Relaxed crystal structures

CuNi2(PO4)2 (P21/c), relaxed in r2SCAN+U+rVV10:
{"group": "P2_1/c", "cell": {"a": 4.649, "b": 9.4, "c": 7.85, "beta": 125.53}, "sites": [["Cu", "2a", 0, 0, 0], ["Ni", "4e", 0.1767, 0.1239, 0.65], ["P", "4e", 0.342, 0.6791, 0.3491], ["O", "4e", 0.0791, 0.5853, 0.1588], ["O", "4e", 0.2229, 0.6669, 0.8251], ["O", "4e", 0.2963, 0.1746, 0.1195], ["O", "4e", 0.3891, 0.6132, 0.5455]]}

CuP2O6 (C2/c), relaxed in r2SCAN+U+rVV10:
{"group": "C2/c", "cell": {"a": 9.466, "b": 8.583, "c": 5.022, "beta": 104.2}, "sites": [["Cu", "4e", 0, 0.8948, 0.25], ["P", "8f", 0.2902, 0.0896, 0.2681], ["O", "8f", 0.1279, 0.0717, 0.1911], ["O", "8f", 0.3496, 0.2504, 0.2965], ["O", "8f", 0.3584, 1.0009, 0.0481]]}

CuP2O6 (C2/c), relaxed in r2SCAN+U+rVV10:
{"group": "C2/c", "cell": {"a": 10.55, "b": 9.476, "c": 9.55, "beta": 116.9}, "sites": [["Cu", "8f", 0.1515, 0.2471, 0.3219], ["P", "8f", -0.0034, 0.2497, 0.5291], ["P", "4e", 0, 0.5251, 0.25], ["P", "4e", 0, 0.9716, 0.25], ["O", "8f", 0.1243, 0.2997, 0.5113], ["O", "8f", 0.1248, 0.4446, 0.2571], ["O", "8f", 0.1285, 0.1956, 0.1133], ["O", "8f", 0.1244, 0.0512, 0.3679], ["O", "8f", 0.9414, 0.3699, 0.6034], ["O", "8f", 0.0588, 0.134, 0.6633]]}

CuP2O6 (C2/c), relaxed in r2SCAN:
{"group": "C2/c", "cell": {"a": 10.805, "b": 9.528, "c": 9.595, "beta": 116.84}, "sites": [["Cu", "8f", 0.1458, 0.2474, 0.3214], ["P", "8f", 0.0005, 0.2496, 0.5306], ["P", "4e", 0, 0.5254, 0.25], ["P", "4e", 0, 0.972, 0.25], ["O", "8f", 0.1269, 0.2967, 0.5148], ["O", "8f", 0.1233, 0.4448, 0.2618], ["O", "8f", 0.1219, 0.1988, 0.1128], ["O", "8f", 0.1222, 0.0516, 0.3656], ["O", "8f", 0.9474, 0.3702, 0.6045], ["O", "8f", 0.0561, 0.1329, 0.6623]]}

CuP2O6 (C2/c), relaxed in r2SCAN+U+rVV10:
{"group": "C2/c", "cell": {"a": 12.423, "b": 8.058, "c": 9.516, "beta": 118.43}, "sites": [["Cu", "4c", 0.25, 0.25, 0], ["Cu", "4e", 0, 0.5558, 0.25], ["P", "8f", 0.0137, 0.2422, 0.4779], ["P", "8f", 0.1895, 0.0044, 0.1987], ["O", "8f", 0.0375, 0.2643, 0.9085], ["O", "8f", 0.0462, 0.3881, 0.4126], ["O", "8f", 0.0789, 0.1273, 0.1661], ["O", "8f", 0.1328, 0.1282, 0.5574], ["O", "8f", 0.2141, 0.4049, 0.8234], ["O", "8f", 0.2289, 0.0689, 0.8574]]}

CuP2O6 (P2/c), relaxed in r2SCAN+U+rVV10:
{"group": "P2/c", "cell": {"a": 5.348, "b": 9.459, "c": 9.578, "beta": 118.03}, "sites": [["Cu", "4g", 0.3056, 0.2531, 0.3327], ["P", "4g", 0.9904, 0.2478, 0.9665], ["P", "2e", 0, 0.5294, 0.25], ["P", "2e", 0, 0.9772, 0.25], ["O", "4g", 0.2481, 0.3005, 0.1117], ["O", "4g", 0.2456, 0.4487, 0.3715], ["O", "4g", 0.2572, 0.1972, 0.5157], ["O", "4g", 0.2525, 0.057, 0.2652], ["O", "4g", 0.8766, 0.3653, 0.8327], ["O", "4g", 0.1082, 0.1282, 0.8968]]}

Cu3PO4 (Pmn21), relaxed in r2SCAN+U+rVV10:
{"group": "Pmn2_1", "cell": {"a": 6.346, "b": 5.361, "c": 5.116}, "sites": [["Cu", "4b", 0.2807, 0.3802, 0.986], ["Cu", "2a", 0.5, 0.7834, 1.0145], ["P", "2a", 0, 0.8667, 0.0039], ["O", "4b", 0.1963, 0.7337, 0.8889], ["O", "2a", 0, 0.1423, 0.921], ["O", "2a", 0.5, 0.1529, 0.8048]]}

CuP2O6 (P2/c), relaxed in HSE06:
{"group": "P2/c", "cell": {"a": 5.551, "b": 9.571, "c": 9.673, "beta": 116.17}, "sites": [["Cu", "4g", 0.294, 0.2523, 0.3257], ["P", "4g", 1.0075, 0.2475, 0.9715], ["P", "2e", 0, 0.5292, 0.25], ["P", "2e", 0, 0.9768, 0.25], ["O", "4g", 0.2585, 0.291, 0.1104], ["O", "4g", 0.2412, 0.449, 0.3552], ["O", "4g", 0.2278, 0.2051, 0.5032], ["O", "4g", 0.241, 0.0562, 0.2649], ["O", "4g", 0.908, 0.3672, 0.8459], ["O", "4g", 0.0971, 0.1272, 0.8925]]}
